Relaxed structures from a DFT study of an adatom of Hf on free-standing monolayer h-BN

They can include metastable forms and reference structures, such as a clean host or a free molecule. Learned potentials proposed many of the starting structures, and made any amorphous part.

A slab (B81HfN81, charge +1, net moment 3 μB), relaxed in rev-vdW-DF2:
163
Lattice="22.5838 0 0 -11.2919 19.5581 0 0 0 16" pbc="T T F"
B 2.528 -0.002 6.991
B 5.028 0.002 7.022
N 2.51 1.449 7.045
B -1.255 2.213 7.02
N -1.256 3.64 7.014
B 0.007 4.363 7.033
N 0.002 5.799 7.036
B -1.255 6.528 7.04
B 1.261 6.527 7.047
N -1.255 7.969 7.034
N 1.256 7.969 7.045
B -2.511 8.696 7.042
B 0.001 8.696 7.033
N -2.51 10.141 7.026
N 0 10.141 7.028
B -3.765 10.866 7.026
B -1.255 10.867 7.02
B 1.256 10.866 7.039
N -6.274 12.313 7.017
N -3.764 12.314 7.006
N -1.255 12.314 7.015
N 1.255 12.314 7.039
N 13.801 12.313 7.044
B -7.527 13.034 7.014
B -5.019 13.037 7
B -2.509 13.039 7.007
B 0 13.039 7.029
B 12.547 13.032 7.045
N -7.528 14.485 6.987
N -5.019 14.487 6.985
N -2.509 14.488 7.008
N 0 14.488 7.039
N 12.546 14.485 7.016
B -8.779 15.203 6.989
B -6.271 15.209 6.978
B -3.763 15.211 6.998
B -1.255 15.212 7.032
B 11.293 15.199 7.034
N -8.78 16.657 6.972
N -6.272 16.66 6.975
N -3.763 16.661 7.011
N 11.292 16.66 7.031
B -10.026 17.37 6.98
B -7.521 17.381 6.971
B -5.015 17.385 7.001
B -2.508 17.386 7.048
N -10.022 18.825 6.956
N -7.523 18.834 6.987
N -5.016 18.835 7.027
N 7.512 18.825 7.035
B -11.258 19.538 6.986
B 8.747 19.538 7.028
B 7.532 0.002 7.071
B 10.037 0.001 7.123
B 15.046 0.001 7.146
N -0.009 1.443 7.08
N 7.529 1.45 7.106
N 20.084 1.443 7.12
N 5.021 1.45 7.056
B 1.28 2.187 7.073
B 3.776 2.178 7.06
B 6.279 2.176 7.095
B 8.784 2.175 7.148
B 18.796 2.187 7.148
N 1.255 3.622 7.063
N 3.766 3.623 7.082
N 6.275 3.623 7.122
N 18.82 3.622 7.133
B -2.517 4.363 7.067
B 2.52 4.354 7.069
B 5.026 4.35 7.106
N -2.512 5.799 7.064
N 2.511 5.796 7.066
N 5.02 5.796 7.114
N 17.563 5.796 7.137
B -3.77 6.527 7.092
B 3.77 6.523 7.087
B 6.277 6.521 7.139
N -3.766 7.969 7.072
N 3.765 7.968 7.084
N 6.274 7.968 7.133
N 16.309 7.968 7.124
B -5.022 8.695 7.083
B 2.513 8.695 7.06
B 5.021 8.693 7.104
B 7.529 8.692 7.145
B 15.053 8.693 7.128
N -5.02 10.141 7.051
N 2.51 10.141 7.056
N 5.02 10.141 7.094
N 7.528 10.14 7.126
N 10.037 10.14 7.138
N 12.546 10.14 7.122
N 15.055 10.141 7.088
B -6.275 10.865 7.051
B 3.765 10.865 7.071
B 6.274 10.863 7.103
B 8.783 10.862 7.12
B 11.292 10.862 7.113
B 13.8 10.863 7.085
N 3.764 12.313 7.067
N 6.274 12.313 7.088
N 8.783 12.313 7.096
N 11.292 12.312 7.078
B 2.509 13.037 7.055
B 5.018 13.034 7.076
B 7.528 13.032 7.085
B 10.037 13.031 7.078
N 2.509 14.487 7.064
N 5.018 14.486 7.074
N 7.528 14.485 7.072
N 10.037 14.485 7.061
B 1.253 15.211 7.062
B 3.761 15.209 7.075
B 6.27 15.203 7.072
B 8.781 15.199 7.066
N -1.255 16.661 7.055
N 1.254 16.661 7.087
N 3.763 16.66 7.089
N 6.271 16.657 7.069
N 8.783 16.66 7.067
B -0.001 17.385 7.089
B 2.505 17.385 7.105
B 5.011 17.381 7.087
B 7.516 17.37 7.053
B 10.038 17.356 7.07
N -2.509 18.835 7.08
N -0.001 18.834 7.125
N 2.507 18.834 7.14
N 5.014 18.834 7.112
N 10.038 18.844 7.081
B 6.255 19.556 7.097
B 12.542 0.001 7.153
N 10.037 1.449 7.159
N 12.546 1.45 7.186
N 15.054 1.45 7.18
N 17.565 1.449 7.151
B 11.29 2.175 7.188
B 13.795 2.176 7.197
B 16.299 2.178 7.176
N 8.783 3.623 7.175
N 11.291 3.623 7.211
N 13.8 3.623 7.215
N 16.309 3.623 7.19
B 7.531 4.348 7.156
B 10.037 4.348 7.2
B 12.543 4.349 7.217
B 15.049 4.35 7.203
B 17.555 4.354 7.155
N 7.529 5.795 7.166
N 10.037 5.796 7.206
N 12.546 5.796 7.215
N 15.055 5.796 7.192
B 8.784 6.52 7.184
B 11.291 6.52 7.205
B 13.798 6.522 7.194
B 16.305 6.523 7.153
N 8.783 7.968 7.172
N 11.292 7.968 7.185
N 13.8 7.968 7.167
B 10.037 8.691 7.167
B 12.545 8.692 7.16
Hf 21.361 0.71 9.044

A slab (B81HfN81, net moment 2 μB), relaxed in rev-vdW-DF2:
163
Lattice="22.5838 0 0 -11.2919 19.5581 0 0 0 16" pbc="T T F"
N -1.255 3.643 6.913
B -2.51 4.357 6.937
B 0.001 4.357 6.939
N -2.511 5.802 6.936
N 0.002 5.802 6.936
B -3.766 6.523 6.949
B -1.255 6.524 6.935
N -1.255 7.972 6.94
B -2.51 8.695 6.945
B 0 8.695 6.946
N -2.51 10.143 6.948
N 0 10.143 6.948
B -1.255 10.867 6.948
N -1.255 12.315 6.948
B -2.509 13.039 6.95
B 0 13.039 6.949
N -2.509 14.487 6.95
N 0 14.487 6.949
N 2.508 14.487 6.95
B -6.272 15.21 6.949
B -3.763 15.211 6.95
B 1.254 15.211 6.95
B 3.762 15.21 6.948
N -8.778 16.656 6.94
N -6.27 16.659 6.944
N 3.761 16.659 6.942
N 6.268 16.656 6.938
B -10.029 17.379 6.942
B -7.524 17.383 6.94
B -5.016 17.384 6.95
B 2.507 17.384 6.948
B 5.014 17.383 6.937
B 7.519 17.379 6.939
N -10.019 18.823 6.919
N -7.522 18.832 6.941
N 5.012 18.832 6.937
N 7.51 18.823 6.913
B -8.773 19.554 6.943
B 6.264 19.554 6.938
B 5.023 0 6.954
B 7.53 0 6.961
B 10.037 0 6.963
B 12.545 0 6.96
B 15.051 0 6.951
N -0.005 1.446 6.983
N 2.51 1.448 6.971
N 5.02 1.449 6.965
N 7.529 1.449 6.967
N 10.037 1.449 6.967
N 12.546 1.449 6.965
N 15.054 1.449 6.961
N 17.564 1.448 6.966
N 20.079 1.446 6.979
B -1.255 2.203 6.972
B 1.265 2.179 6.988
B 3.767 2.174 6.973
B 6.274 2.174 6.97
B 8.783 2.174 6.968
B 11.291 2.174 6.967
B 13.8 2.174 6.966
B 16.308 2.174 6.969
B 18.809 2.179 6.984
N 1.254 3.623 6.969
N 3.764 3.622 6.978
N 6.274 3.622 6.974
N 8.783 3.622 6.968
N 11.292 3.622 6.966
N 13.801 3.622 6.97
N 16.31 3.622 6.974
N 18.82 3.623 6.965
B 2.511 4.348 6.971
B 5.02 4.347 6.977
B 7.528 4.347 6.972
B 10.037 4.347 6.965
B 12.546 4.347 6.967
B 15.055 4.347 6.972
B 17.563 4.348 6.968
N 2.51 5.796 6.963
N 5.019 5.795 6.975
N 7.528 5.795 6.971
N 10.037 5.795 6.961
N 12.546 5.795 6.965
N 15.055 5.795 6.97
N 17.564 5.796 6.96
B 1.257 6.523 6.951
B 3.765 6.52 6.969
B 6.274 6.52 6.973
B 8.783 6.52 6.966
B 11.292 6.52 6.962
B 13.8 6.52 6.968
B 16.309 6.52 6.966
N -3.765 7.971 6.95
N 1.256 7.971 6.951
N 3.764 7.969 6.967
N 6.274 7.968 6.973
N 8.783 7.968 6.966
N 11.292 7.968 6.963
N 13.801 7.968 6.968
N 16.31 7.969 6.964
B -5.02 8.694 6.958
B 2.51 8.694 6.959
B 5.019 8.693 6.97
B 7.528 8.692 6.972
B 10.037 8.692 6.967
B 12.546 8.692 6.967
B 15.055 8.693 6.967
N -5.019 10.142 6.957
N 2.51 10.142 6.958
N 5.019 10.141 6.969
N 7.528 10.141 6.974
N 10.037 10.141 6.973
N 12.546 10.141 6.97
N 15.056 10.141 6.966
B -6.274 10.866 6.961
B -3.764 10.866 6.952
B 1.255 10.866 6.953
B 3.764 10.866 6.963
B 6.273 10.865 6.971
B 8.783 10.865 6.975
B 11.292 10.865 6.973
B 13.801 10.865 6.969
N -6.273 12.314 6.958
N -3.764 12.315 6.951
N 1.254 12.315 6.951
N 3.763 12.314 6.959
N 6.273 12.314 6.968
N 8.782 12.314 6.976
N 11.292 12.314 6.975
N 13.801 12.314 6.966
B -7.527 13.037 6.96
B -5.018 13.038 6.953
B 2.509 13.038 6.954
B 5.018 13.037 6.961
B 7.528 13.037 6.97
B 10.037 13.037 6.977
B 12.547 13.037 6.969
N -7.526 14.485 6.953
N -5.018 14.487 6.95
N 5.017 14.485 6.953
N 7.527 14.486 6.964
N 10.037 14.487 6.978
N 12.547 14.486 6.964
B -8.78 15.208 6.953
B -1.255 15.212 6.951
B 6.271 15.208 6.953
B 8.782 15.209 6.972
B 11.292 15.209 6.972
N -3.763 16.66 6.951
N -1.255 16.66 6.953
N 1.253 16.66 6.95
N 8.782 16.66 6.969
N 11.293 16.66 6.97
B -2.509 17.385 6.955
B -0.001 17.385 6.955
B 10.037 17.373 6.988
N -5.016 18.833 6.955
N -2.509 18.834 6.96
N -0.001 18.834 6.959
N 2.506 18.833 6.953
N 10.037 18.839 6.982
B -11.266 19.543 6.975
B 8.757 19.543 6.971
Hf 21.326 0.725 9.087

A slab (B81HfN81, charge -1, net moment 1 μB), relaxed in r2SCAN+rVV10:
163
Lattice="22.4948 0 0 -11.2474 19.4811 0 0 0 16" pbc="T T F"
N -1.25 12.266 6.647
B 9.997 -0.001 6.715
B 12.499 -0.002 6.719
N 9.998 1.442 6.732
N 12.498 1.442 6.728
B 11.248 2.163 6.732
B 13.751 2.162 6.742
N 11.248 3.607 6.74
N 13.748 3.607 6.738
B 12.499 4.328 6.738
B 15.001 4.327 6.741
N -2.499 5.777 6.743
N 12.498 5.772 6.74
N 14.998 5.772 6.726
N 17.497 5.773 6.728
B -3.747 6.493 6.718
B -1.248 6.494 6.736
B 13.749 6.494 6.731
B 16.249 6.493 6.717
N -3.749 7.938 6.687
N -1.249 7.94 6.696
N 1.25 7.94 6.721
N 3.749 7.938 6.75
N 13.748 7.937 6.73
N 16.247 7.937 6.7
B -4.998 8.658 6.685
B -2.499 8.658 6.679
B 0 8.659 6.695
B 2.499 8.659 6.724
B 14.997 8.659 6.714
N -4.998 10.101 6.673
N -2.499 10.102 6.658
N 0 10.102 6.67
N 2.499 10.102 6.704
N 4.998 10.101 6.75
N 14.998 10.101 6.714
B -6.248 10.824 6.693
B -3.749 10.823 6.66
B -1.25 10.823 6.657
B 1.25 10.823 6.68
B 3.749 10.823 6.724
N -6.247 12.265 6.697
N -3.748 12.265 6.655
N 1.249 12.265 6.671
N 3.747 12.264 6.721
B -7.499 12.989 6.741
B -4.999 12.988 6.678
B -2.5 12.988 6.65
B 0 12.987 6.657
B 2.499 12.987 6.695
N -4.997 14.429 6.688
N -2.499 14.43 6.655
N -0.001 14.43 6.658
N 2.497 14.429 6.697
B -6.25 15.153 6.733
B -3.75 15.152 6.678
B -1.25 15.152 6.661
B 1.25 15.151 6.68
B 3.749 15.15 6.737
N -3.747 16.594 6.698
N -1.249 16.594 6.674
N 1.249 16.594 6.689
N 3.746 16.592 6.744
B -5.001 17.316 6.742
B -2.5 17.316 6.695
B 0 17.316 6.687
B 2.501 17.315 6.72
N -2.499 18.759 6.716
N 0 18.759 6.702
N 2.499 18.758 6.729
B 7.496 -0.002 6.753
N 7.499 1.442 6.773
N 14.998 1.442 6.762
N 17.497 1.442 6.834
B 6.244 2.162 6.814
B 8.746 2.163 6.756
B 16.253 2.16 6.786
N -1.249 3.619 6.847
N 6.249 3.608 6.811
N 8.748 3.607 6.766
N 16.248 3.607 6.762
N 18.747 3.611 6.805
B -2.495 4.33 6.797
B 0.002 4.332 6.836
B 2.497 4.329 6.847
B 4.995 4.327 6.824
B 7.496 4.328 6.786
B 9.997 4.328 6.755
B 17.501 4.327 6.765
N 0.001 5.779 6.772
N 2.5 5.776 6.791
N 4.999 5.773 6.794
N 7.498 5.772 6.781
N 9.998 5.772 6.761
B 1.25 6.495 6.761
B 3.748 6.494 6.779
B 6.247 6.493 6.782
B 8.747 6.494 6.774
B 11.248 6.494 6.754
N 6.248 7.937 6.772
N 8.748 7.937 6.781
N 11.248 7.937 6.765
B 4.998 8.658 6.757
B 7.498 8.66 6.782
B 9.998 8.661 6.785
B 12.498 8.661 6.755
N 7.498 10.101 6.794
N 9.998 10.101 6.81
N 12.498 10.101 6.771
B 6.248 10.824 6.779
B 8.748 10.827 6.824
B 11.247 10.829 6.813
B 13.747 10.826 6.752
N 6.245 12.263 6.792
N 13.749 12.265 6.77
B 4.998 12.987 6.762
B 7.497 12.989 6.847
B 12.497 12.993 6.835
N -7.494 14.428 6.759
N 4.993 14.426 6.773
B 6.247 15.149 6.837
B -8.748 15.154 6.832
N -6.244 16.593 6.76
N 6.239 16.589 6.847
B -7.5 17.316 6.832
B 5 17.313 6.798
N -4.997 18.758 6.772
N 4.997 18.757 6.806
B -6.253 19.478 6.836
B 3.753 19.478 6.766
N 5 1.443 6.858
N 19.996 1.451 6.936
B 3.74 2.16 6.909
B 18.754 2.162 6.861
N 1.251 3.618 6.881
N 3.75 3.61 6.865
N 8.746 12.264 6.865
N 11.248 12.265 6.857
B 9.998 12.998 6.909
N 7.49 14.424 6.882
N 12.502 14.426 6.877
N -8.74 16.59 6.861
N -7.492 18.757 6.877
N 7.491 18.755 6.936
B 6.254 19.475 6.861
B 19.997 -0.001 6.986
N 2.502 1.446 6.995
B -1.238 2.171 6.953
B 1.241 2.168 6.989
N 9.996 14.426 6.995
B 8.741 15.158 6.99
B 11.252 15.164 6.99
B -9.994 17.315 7.005
B 7.499 17.303 6.954
N 9.991 18.763 7.033
B -8.756 19.471 6.99
N 0 1.475 7.074
N 8.721 16.579 7.075
N 11.266 16.582 7.085
N -9.977 18.75 7.085
B -0.006 0.013 7.329
B 9.983 17.316 7.331
Hf 10.296 18.589 9.353

A slab (B81HfN81, charge -1, net moment 1 μB), relaxed in rev-vdW-DF2:
163
Lattice="22.5838 0 0 -11.2919 19.5581 0 0 0 16" pbc="T T F"
B 1.255 6.52 6.74
B 3.763 6.519 6.741
B 6.272 6.518 6.749
N -1.254 7.971 6.721
N 1.255 7.971 6.702
N 3.764 7.969 6.715
N 6.274 7.968 6.738
B -2.508 8.693 6.727
B 0.001 8.693 6.697
B 2.51 8.692 6.696
B 5.019 8.693 6.722
B 7.528 8.694 6.749
N -2.508 10.142 6.704
N 0 10.142 6.675
N 2.509 10.141 6.68
N 5.018 10.141 6.715
B -3.763 10.865 6.727
B -1.254 10.865 6.684
B 1.255 10.865 6.674
B 3.764 10.865 6.697
B 6.274 10.867 6.742
N -3.762 12.313 6.725
N -1.254 12.314 6.682
N 1.254 12.314 6.676
N 3.762 12.313 6.702
B -2.508 13.038 6.709
B 0.001 13.038 6.684
B 2.51 13.038 6.697
B 5.018 13.038 6.741
N -2.507 14.486 6.725
N 0 14.486 6.704
N 2.507 14.485 6.721
B -1.254 15.211 6.727
B 1.255 15.211 6.727
B 10.038 -0.002 6.806
B 12.548 -0.002 6.822
N 7.529 1.448 6.81
N 10.038 1.448 6.816
N 12.547 1.448 6.836
B 6.269 2.17 6.82
B 8.781 2.171 6.806
B 11.293 2.172 6.826
N 3.764 3.623 6.834
N 6.274 3.621 6.795
N 8.783 3.621 6.794
N 11.293 3.621 6.823
N 13.802 3.621 6.847
B -2.506 4.347 6.846
B 0.002 4.349 6.833
B 2.507 4.345 6.816
B 5.015 4.343 6.793
B 7.526 4.344 6.78
B 10.037 4.345 6.801
B 12.549 4.345 6.832
N -2.509 5.8 6.796
N 0.001 5.802 6.77
N 2.51 5.798 6.756
N 5.019 5.795 6.757
N 7.528 5.795 6.759
N 10.038 5.795 6.786
N 12.547 5.795 6.823
N 15.057 5.795 6.835
N 17.566 5.797 6.826
B -3.762 6.52 6.795
B -1.253 6.52 6.761
B 8.782 6.52 6.766
B 11.293 6.52 6.801
B 13.803 6.519 6.826
B 16.313 6.519 6.822
N -3.763 7.97 6.76
N 8.783 7.968 6.759
N 11.293 7.968 6.794
N 13.802 7.968 6.815
N 16.312 7.968 6.801
B -5.017 8.692 6.773
B 10.038 8.695 6.78
B 12.547 8.695 6.806
B 15.057 8.693 6.806
N -5.017 10.141 6.756
N 7.528 10.141 6.757
N 10.038 10.141 6.795
N 12.548 10.141 6.81
N 15.058 10.14 6.799
B -6.272 10.866 6.778
B 8.783 10.871 6.794
B 11.292 10.871 6.82
B 13.802 10.868 6.81
N -6.27 12.312 6.778
N 6.271 12.312 6.756
N 8.782 12.313 6.835
N 13.805 12.312 6.82
B -7.526 13.039 6.806
B -5.017 13.038 6.757
B 7.528 13.041 6.817
N -7.522 14.484 6.817
N -5.014 14.485 6.768
N 5.013 14.483 6.77
B -6.272 15.211 6.8
B -3.763 15.211 6.757
B 3.764 15.21 6.761
B 6.272 15.209 6.834
N -6.267 16.657 6.817
N -3.76 16.658 6.778
N -1.253 16.659 6.757
N 1.254 16.659 6.761
N 3.76 16.657 6.797
B -5.018 17.383 6.806
B -2.509 17.384 6.779
B 0.001 17.384 6.773
B 2.51 17.383 6.795
B 5.019 17.381 6.847
N -5.015 18.832 6.82
N -2.507 18.832 6.799
N 0.001 18.832 6.801
N 2.508 18.832 6.826
B -3.765 19.556 6.81
N 5.02 1.448 6.858
N 15.056 1.448 6.867
N 17.566 1.448 6.915
B 3.755 2.168 6.893
B 13.805 2.171 6.85
B 16.317 2.169 6.884
B 18.828 2.172 6.924
N -1.253 3.634 6.866
N 1.256 3.631 6.862
N 16.312 3.622 6.867
N 18.821 3.626 6.879
B 15.06 4.344 6.85
B 17.57 4.345 6.859
N 11.293 12.313 6.858
B 10.037 13.049 6.894
B 12.548 13.044 6.859
N 7.521 14.482 6.862
N 12.553 14.483 6.896
B -8.781 15.212 6.867
N -8.772 16.655 6.89
N 6.264 16.654 6.866
B -7.528 17.383 6.867
N -7.52 18.83 6.896
N 5.015 18.831 6.88
B -6.277 19.555 6.858
B 3.767 19.555 6.859
B 6.279 19.552 6.924
B 20.076 -0.001 7.008
N 2.513 1.452 6.981
N 20.076 1.459 6.968
B -1.242 2.18 6.964
B 1.246 2.175 6.973
N 10.036 14.483 6.982
B 8.777 15.218 6.973
B 11.297 15.224 6.99
B -10.033 17.383 7.013
B 7.528 17.371 6.964
N 7.52 18.828 6.968
N 10.034 18.835 6.996
B -8.79 19.547 6.989
N 0.002 1.478 7.066
N 8.758 16.645 7.066
N 11.311 16.647 7.085
N -10.016 18.824 7.084
B 22.576 0.008 7.304
B 10.027 17.388 7.305
Hf 10.229 18.723 9.326

A slab (B81HfN81, charge -2), relaxed in r2SCAN+rVV10:
163
Lattice="22.4948 0 0 -11.2474 19.4811 0 0 0 16" pbc="T T F"
B 9.998 -0.002 6.747
N -3.749 7.938 6.748
N -1.25 7.939 6.742
N 1.25 7.938 6.748
B -4.999 8.658 6.748
B -2.499 8.658 6.735
B 0 8.658 6.735
B 2.499 8.658 6.748
N -4.998 10.1 6.737
N -2.499 10.101 6.719
N 0 10.101 6.719
N 2.499 10.1 6.737
B -3.749 10.822 6.723
B -1.25 10.822 6.712
B 1.25 10.822 6.723
N -3.748 12.264 6.717
N -1.25 12.265 6.705
N 1.249 12.264 6.717
B -4.998 12.986 6.735
B -2.499 12.986 6.709
B 0 12.986 6.709
B 2.499 12.986 6.735
N -4.996 14.427 6.738
N -2.498 14.428 6.709
N -0.001 14.428 6.71
N 2.497 14.427 6.738
B -3.749 15.15 6.726
B -1.25 15.15 6.711
B 1.25 15.15 6.726
N -3.747 16.593 6.734
N -1.25 16.593 6.719
N 1.248 16.593 6.735
B -2.5 17.315 6.731
B 0 17.315 6.731
N -2.499 18.758 6.743
N 0 18.758 6.743
N 4.999 1.442 6.821
N 7.498 1.442 6.773
N 9.998 1.442 6.758
N 12.497 1.442 6.773
N 14.996 1.442 6.82
B 3.744 2.16 6.849
B 6.246 2.162 6.795
B 8.747 2.163 6.767
B 11.248 2.163 6.767
B 13.75 2.162 6.794
B 16.252 2.16 6.848
N -1.25 3.618 6.847
N 1.251 3.614 6.846
N 3.749 3.608 6.822
N 6.249 3.607 6.792
N 8.748 3.606 6.774
N 11.248 3.606 6.774
N 13.747 3.607 6.791
N 16.246 3.608 6.822
N 18.745 3.614 6.845
B -2.499 4.332 6.827
B 0 4.332 6.828
B 2.498 4.329 6.819
B 4.997 4.327 6.799
B 7.497 4.327 6.782
B 9.998 4.328 6.776
B 12.498 4.327 6.782
B 14.999 4.327 6.799
B 17.498 4.329 6.818
N -2.5 5.777 6.786
N 0.001 5.777 6.786
N 2.5 5.774 6.786
N 4.999 5.772 6.784
N 7.498 5.771 6.783
N 9.998 5.771 6.784
N 12.497 5.771 6.783
N 14.997 5.772 6.784
N 17.496 5.774 6.786
B -3.749 6.494 6.773
B -1.25 6.495 6.771
B 1.25 6.494 6.773
B 3.749 6.493 6.777
B 6.248 6.493 6.782
B 8.748 6.493 6.788
B 11.248 6.493 6.788
B 13.748 6.493 6.782
B 16.247 6.493 6.777
N 3.749 7.937 6.762
N 6.248 7.936 6.781
N 8.748 7.936 6.799
N 11.248 7.936 6.799
N 13.747 7.936 6.782
N 16.246 7.937 6.762
B 4.999 8.658 6.771
B 7.498 8.659 6.798
B 9.998 8.66 6.812
B 12.497 8.659 6.798
B 14.997 8.658 6.771
N 4.998 10.1 6.771
N 7.498 10.1 6.814
N 9.998 10.1 6.84
N 12.498 10.1 6.814
N 14.998 10.1 6.771
B -6.248 10.822 6.753
B 3.749 10.822 6.753
B 6.248 10.823 6.8
B 8.748 10.827 6.849
B 11.247 10.827 6.849
B 13.747 10.823 6.8
N -6.246 12.263 6.754
N 3.747 12.263 6.754
N 6.246 12.262 6.816
N 13.75 12.262 6.816
B -7.497 12.986 6.79
B 4.998 12.986 6.79
N -7.493 14.425 6.8
N 4.993 14.425 6.801
B -6.248 15.149 6.772
B 3.749 15.149 6.772
N -6.244 16.591 6.782
N 3.745 16.591 6.782
B -7.499 17.312 6.834
B -4.999 17.314 6.763
B 2.5 17.314 6.764
B 4.999 17.312 6.834
N -4.997 18.757 6.776
N 2.498 18.757 6.777
B -6.251 19.477 6.817
B -3.75 19.479 6.763
B 1.251 19.479 6.763
B 3.752 19.477 6.817
N 2.5 1.443 6.898
N 17.495 1.443 6.897
N 19.995 1.46 6.95
B -1.249 2.172 6.916
B 1.246 2.166 6.903
B 18.75 2.166 6.901
N 8.747 12.264 6.891
N 11.249 12.264 6.891
B 7.497 12.989 6.872
B 9.998 12.997 6.939
B 12.498 12.989 6.872
N 7.491 14.424 6.906
N 12.504 14.424 6.905
B -8.747 15.149 6.861
B 6.247 15.149 6.861
N -8.738 16.587 6.872
N 6.239 16.587 6.872
N -7.493 18.756 6.852
N 4.994 18.756 6.852
B -8.753 19.472 6.914
B 6.254 19.472 6.913
N 0.001 1.46 6.952
N 9.998 14.426 7.024
B 8.741 15.161 7.015
B 11.254 15.161 7.015
B 7.498 17.302 6.985
B 12.498 17.302 6.985
N -9.985 18.753 6.983
N 7.486 18.753 6.982
N 9.998 18.76 6.969
B 0 0.004 7.068
B 19.996 0.004 7.065
N 8.723 16.579 7.099
N 11.273 16.579 7.098
B 9.998 17.32 7.364
Hf 10.001 18.635 9.295

A slab (B81HfN81, charge -2, net moment 2 μB), relaxed in rev-vdW-DF2:
163
Lattice="22.5838 0 0 -11.2919 19.5581 0 0 0 16" pbc="T T F"
N -3.765 7.969 6.745
N -1.256 7.971 6.734
N 1.253 7.971 6.735
N 3.762 7.97 6.747
B -2.51 8.693 6.731
B -0.001 8.693 6.725
B 2.508 8.693 6.732
B 5.016 8.692 6.749
N -5.019 10.14 6.745
N -2.51 10.141 6.719
N -0.001 10.142 6.711
N 2.508 10.142 6.717
N 5.016 10.14 6.736
B -3.764 10.865 6.732
B -1.255 10.865 6.712
B 1.253 10.865 6.71
B 3.762 10.865 6.722
B 6.271 10.865 6.749
N -3.763 12.312 6.735
N -1.255 12.313 6.711
N 1.253 12.314 6.706
N 3.761 12.313 6.717
N 6.269 12.312 6.745
B -2.509 13.037 6.726
B -0.001 13.038 6.71
B 2.508 13.038 6.711
B 5.016 13.038 6.73
N -2.508 14.485 6.735
N -0.001 14.486 6.717
N 2.507 14.486 6.717
N 5.014 14.485 6.734
B -1.255 15.21 6.732
B 1.253 15.21 6.722
B 3.762 15.21 6.73
N -1.254 16.659 6.747
N 1.253 16.659 6.736
N 3.76 16.658 6.745
B -0.001 17.383 6.749
B 2.508 17.383 6.748
B 12.545 -0.002 6.772
N 7.527 1.447 6.819
N 10.036 1.447 6.793
N 12.545 1.447 6.785
N 15.054 1.447 6.797
N 17.563 1.448 6.849
B 6.266 2.169 6.834
B 8.778 2.171 6.806
B 11.29 2.171 6.791
B 13.801 2.171 6.792
B 16.314 2.17 6.819
N 1.253 3.633 6.845
N 3.762 3.626 6.835
N 6.271 3.621 6.819
N 8.781 3.621 6.804
N 11.29 3.621 6.796
N 13.8 3.621 6.796
N 16.309 3.621 6.811
N 18.818 3.623 6.846
B -2.508 4.346 6.83
B -0.003 4.349 6.831
B 2.505 4.348 6.818
B 5.014 4.345 6.814
B 7.524 4.344 6.806
B 10.035 4.345 6.799
B 12.545 4.345 6.795
B 15.057 4.344 6.798
B 17.568 4.343 6.813
N -2.511 5.798 6.782
N -0.002 5.802 6.78
N 2.508 5.8 6.777
N 5.017 5.796 6.786
N 7.526 5.794 6.793
N 10.035 5.794 6.796
N 12.545 5.794 6.794
N 15.055 5.794 6.787
N 17.564 5.795 6.783
B -3.764 6.519 6.769
B -1.256 6.521 6.765
B 1.252 6.521 6.763
B 3.761 6.52 6.77
B 6.27 6.518 6.782
B 8.78 6.519 6.791
B 11.29 6.519 6.795
B 13.8 6.519 6.789
B 16.31 6.518 6.777
N 6.271 7.968 6.766
N 8.781 7.967 6.785
N 11.29 7.967 6.796
N 13.8 7.967 6.788
N 16.309 7.967 6.765
B -5.019 8.692 6.75
B 7.526 8.692 6.772
B 10.035 8.694 6.793
B 12.545 8.694 6.798
B 15.055 8.693 6.778
N 7.525 10.14 6.766
N 10.035 10.14 6.798
N 12.545 10.14 6.812
N 15.055 10.14 6.784
B -6.274 10.866 6.77
B 8.78 10.867 6.785
B 11.29 10.87 6.82
B 13.8 10.869 6.814
N -6.271 12.311 6.783
N 8.778 12.312 6.791
N 11.29 12.313 6.85
N 13.801 12.312 6.847
B -7.528 13.04 6.832
B -5.018 13.037 6.766
B 7.525 13.039 6.77
B 10.035 13.043 6.835
N -5.014 14.482 6.781
N 7.521 14.483 6.776
B -6.272 15.208 6.832
B -3.764 15.209 6.764
B 6.271 15.21 6.76
B 8.78 15.212 6.826
N -6.264 16.653 6.846
N -3.761 16.657 6.778
N 6.266 16.657 6.776
N 8.772 16.654 6.845
B -5.02 17.381 6.818
B -2.51 17.383 6.77
B 5.017 17.383 6.77
B 7.526 17.383 6.826
N -5.016 18.83 6.835
N -2.509 18.832 6.786
N -0.001 18.832 6.765
N 2.507 18.832 6.765
N 5.014 18.831 6.791
B -3.768 19.555 6.814
B -1.257 19.556 6.782
B 3.764 19.556 6.785
B 6.275 19.554 6.834
N 5.017 1.448 6.863
N 2.507 1.458 6.928
B 1.242 2.179 6.935
B 3.755 2.172 6.877
B 18.827 2.167 6.888
N -1.257 3.631 6.863
B 12.545 13.048 6.889
N -7.522 14.481 6.865
N 10.03 14.482 6.862
B -7.529 17.371 6.935
N -7.521 18.828 6.928
N 7.52 18.83 6.861
B -6.279 19.552 6.877
B 2.507 -0.001 6.969
N -0.002 1.477 7.038
N 20.071 1.451 6.962
B -1.248 2.175 6.958
N 12.546 14.483 6.962
B -8.778 15.217 6.959
B 11.285 15.223 6.956
N -8.759 16.645 7.038
N 11.272 16.647 7.04
B 10.032 17.382 6.968
N -10.035 18.835 6.963
N 10.016 18.824 7.041
B 8.789 19.547 6.956
B 0.007 0.006 7.266
B -10.029 17.388 7.264
Hf -10.256 18.708 9.294
